Relaxed structures from a DFT study of the aqueous equilibrium [Ru(H2O)6]³⁺ + NCS⁻ ⇌ [Ru(NCS)(H2O)5]²⁺ + H2O; ligand, in any protonation state: thiocyanate

They can include metastable forms and fragments. Learned potentials proposed many of the starting structures.

A dissolved species (1 C, 10 H, 1 N, 5 O, 1 Ru and 1 S atoms, charge +2, doublet), relaxed in B3LYP-D4 in a continuum of water:
19
pbc="F F F"
Ru 0.008 -0.016 0.053
S 1.055 2.386 -3.869
C 0.69 1.57 -2.537
N 0.42 0.965 -1.552
O -1.877 -0.449 -0.639
O 0.785 -1.765 -0.801
O -0.463 -1.083 1.78
O 1.873 0.363 0.821
O -0.689 1.714 1.011
H -2.049 -1.388 -0.832
H -2.619 -0.128 -0.095
H 0.625 -1.847 -1.758
H 0.442 -2.586 -0.405
H 0.04 -1.898 1.954
H -0.496 -0.584 2.615
H 2.455 -0.411 0.931
H 1.903 0.868 1.653
H -1.658 1.749 1.108
H -0.445 2.541 0.559

A dissolved species (1 C, 10 H, 1 N, 5 O, 1 Ru and 1 S atoms, charge +2, doublet), relaxed in B3LYP-D4 in a continuum of water:
19
pbc="F F F"
Ru -0.003 -0.043 -0.031
S 1.059 0.902 4.467
C 0.691 0.575 2.94
N 0.418 0.331 1.811
O -0.215 1.956 -0.438
O -2.039 -0.219 0.432
O 0.184 -2.063 0.287
O -0.445 -0.469 -2.022
O 2.019 0.114 -0.565
H -2.309 0.255 1.239
H -1.353 -0.297 -2.327
H -0.639 -2.579 0.211
H 0.414 2.331 -1.081
H 2.307 -0.57 -1.196
H -1.106 2.249 -0.701
H 2.635 0.052 0.187
H 0.154 -0.106 -2.698
H 0.86 -2.52 -0.244
H -2.632 0.1 -0.271

A dissolved species (1 C, 10 H, 1 N, 5 O, 1 Ru and 1 S atoms, charge +2, doublet), relaxed in B3LYP-D4 in a continuum of water:
19
pbc="F F F"
Ru 0.031 0.037 -0.003
S 1.293 2.156 -4.019
C 0.864 1.444 -2.646
N 0.548 0.919 -1.63
O 0.182 1.832 1.045
O -0.131 -1.777 -1.017
O 2.03 -0.417 0.383
O -0.504 -0.91 1.768
O -1.966 0.49 -0.381
H -0.434 1.916 1.795
H -2.28 1.318 0.025
H 2.352 -1.222 -0.062
H -0.447 -1.882 1.794
H 0.121 -2.556 -0.489
H -1.352 -0.66 2.175
H -2.591 -0.202 -0.1
H 2.235 -0.535 1.328
H -1.019 -1.966 -1.369
H 1.068 2.016 1.403

A dissolved species (1 C, 10 H, 1 N, 5 O, 1 Ru and 1 S atoms, charge +2, doublet), relaxed in B3LYP-D4 in a continuum of water:
19
pbc="F F F"
Ru 0.079 0.006 0.018
S -3.414 -1.642 -2.686
C -2.222 -1.083 -1.77
N -1.339 -0.669 -1.093
O 1.63 0.727 1.207
O 0.421 1.618 -1.278
O -1.237 1.177 1.07
O -0.172 -1.57 1.375
O 1.466 -1.138 -0.975
H 1.611 0.508 2.155
H 1.837 1.676 1.138
H -0.274 1.737 -1.95
H 1.255 1.55 -1.776
H -1.357 0.952 2.01
H -1.086 2.138 1.021
H -0.392 -1.285 2.281
H -0.871 -2.2 1.124
H 2.185 -0.657 -1.422
H 1.88 -1.847 -0.449

A dissolved species (1 C, 10 H, 1 N, 5 O, 1 Ru and 1 S atoms, charge +2, doublet), relaxed in B3LYP-D4 in a continuum of water:
19
pbc="F F F"
Ru -0.027 -0.048 0.061
S -0.423 1.258 -4.452
C -0.288 0.8 -2.921
N -0.188 0.459 -1.788
O 0.123 -0.602 2.064
O 1.643 1.124 0.284
O -1.201 1.58 0.667
O 1.156 -1.702 -0.438
O -1.688 -1.248 -0.073
H 1.564 1.866 0.911
H -1.361 2.234 -0.037
H 0.917 -1.094 2.339
H -1.528 -2.203 0.034
H 1.357 -1.774 -1.389
H -0.026 0.094 2.729
H 2.019 -1.718 0.013
H 2.471 0.656 0.495
H -2.083 1.332 0.996
H -2.437 -1.015 0.505

A dissolved species (1 C, 10 H, 1 N, 5 O, 1 Ru and 1 S atoms, charge +2, doublet), relaxed in B3LYP-D4 in a continuum of water:
19
pbc="F F F"
Ru -0.056 -0.094 -0.048
S -1.334 3.958 -2.098
C -0.906 2.574 -1.409
N -0.59 1.549 -0.9
O -1.647 0.045 1.308
O 0.51 -1.879 0.864
O -1.281 -1.189 -1.276
O 1.193 0.926 1.223
O 1.49 -0.355 -1.437
H 2.147 0.765 1.111
H 1.755 0.462 -1.896
H 0.256 -2.005 1.795
H -0.835 -1.797 -1.892
H -1.409 -0.189 2.223
H -1.99 -1.691 -0.835
H -2.048 0.931 1.359
H 1.441 -2.149 0.783
H 2.307 -0.716 -1.05
H 0.999 0.852 2.175

A dissolved species (1 C, 10 H, 1 N, 5 O, 1 Ru and 1 S atoms, charge +2, doublet), relaxed in B3LYP-D4 in a continuum of water:
19
pbc="F F F"
Ru 0.034 -0.013 -0.008
S -2.121 0.449 -4.179
C -1.382 0.285 -2.764
N -0.836 0.161 -1.719
O 0.405 2.051 0.016
O -0.331 -2.078 -0.028
O 1.843 -0.378 -0.908
O 0.993 -0.209 1.83
O -1.73 0.342 0.978
H -1.246 -2.322 -0.253
H -2.053 -0.376 1.553
H 0.73 2.408 -0.83
H 2.232 -1.253 -0.73
H 0.686 -0.917 2.423
H 1.092 0.592 2.375
H -0.138 -2.526 0.815
H 1.055 2.331 0.685
H -1.772 1.168 1.493
H 2.539 0.285 -0.749

A dissolved species (1 C, 10 H, 1 N, 5 O, 1 Ru and 1 S atoms, charge +2, doublet), relaxed in B3LYP-D4 in a continuum of water:
19
pbc="F F F"
Ru 0.003 -0.022 0.065
S 1.046 2.376 -3.859
C 0.683 1.558 -2.528
N 0.414 0.952 -1.544
O -1.883 -0.457 -0.622
O 0.772 -1.782 -0.774
O -0.467 -1.084 1.796
O 1.869 0.358 0.828
O -0.695 1.707 1.024
H -2.05 -1.393 -0.833
H -2.624 -0.151 -0.068
H 0.902 -1.736 -1.738
H 0.22 -2.57 -0.621
H 0.036 -1.9 1.969
H -0.493 -0.583 2.63
H 2.456 -0.414 0.924
H 1.899 0.848 1.67
H -1.666 1.757 1.091
H -0.423 2.536 0.591

A dissolved species (1 C, 10 H, 1 N, 5 O, 1 Ru and 1 S atoms, charge +2, doublet), relaxed in B3LYP-D4 in a continuum of water:
19
pbc="F F F"
Ru 0.008 -0.018 0.052
S 1.037 2.375 -3.88
C 0.679 1.557 -2.547
N 0.415 0.951 -1.562
O -1.879 -0.457 -0.63
O 0.783 -1.773 -0.794
O -0.455 -1.072 1.788
O 1.877 0.368 0.808
O -0.694 1.714 1.001
H -2.049 -1.397 -0.821
H -2.619 -0.138 -0.082
H 0.598 -1.873 -1.745
H 0.459 -2.59 -0.375
H 0.085 -1.853 2
H -0.544 -0.555 2.608
H 2.47 -0.401 0.894
H 1.908 0.852 1.654
H -1.665 1.768 1.06
H -0.415 2.542 0.57

A dissolved species with 12 outer waters (1 C, 34 H, 1 N, 17 O, 1 Ru and 1 S atoms, charge +2, doublet), relaxed in B3LYP-D4 in a continuum of water:
55
pbc="F F F"
Ru -0.349 0.109 -1.059
S 0.782 2.93 -4.706
C 0.393 1.953 -3.482
N 0.108 1.238 -2.583
O -2.381 0.331 -1.455
O -0.326 -1.598 -2.255
O -0.868 -1.102 0.515
O 1.68 -0.157 -0.667
O -0.399 1.769 0.199
H -2.798 -0.561 -1.588
H -2.852 0.806 -0.722
H -1.207 -2.052 -2.205
H 0.386 -2.231 -1.961
H -0.183 -1.734 0.871
H -1.36 -0.705 1.285
H 1.945 -1.075 -0.936
H 1.921 -0.097 0.302
H -1.323 2.088 0.336
H 0.183 2.549 -0.099
O 3.659 -4.445 -2.337
H 4.47 -4.535 -1.812
H 3.347 -5.356 -2.458
O -2.112 0.081 2.577
H -1.316 0.527 2.954
H -2.506 -0.444 3.29
O -3.06 1.788 0.676
H -3.78 2.409 0.858
H -2.94 1.23 1.48
O 1.094 -2.651 1.445
H 1.644 -1.906 1.788
H 0.936 -3.247 2.193
O -4.289 -2.724 -4.308
H -5.254 -2.671 -4.216
H -4.129 -3.606 -4.681
O 1.184 3.698 3.948
H 0.537 4.419 4.009
H 1.613 3.67 4.818
O -2.929 -2.233 -2.015
H -3.453 -2.454 -2.827
H -3.231 -2.838 -1.321
O 1.165 3.718 -0.441
H 1.681 3.506 -1.234
H 1.819 3.747 0.306
O 1.797 -2.787 -1.217
H 2.472 -3.409 -1.584
H 1.638 -3.026 -0.278
O 2.835 3.714 1.697
H 2.292 3.771 2.516
H 3.426 4.482 1.731
O 2.283 -0.249 1.935
H 3.17 0.009 2.229
H 1.639 0.343 2.407
O 0.295 1.307 2.854
H 0.553 2.141 3.306
H 0.1 1.561 1.924
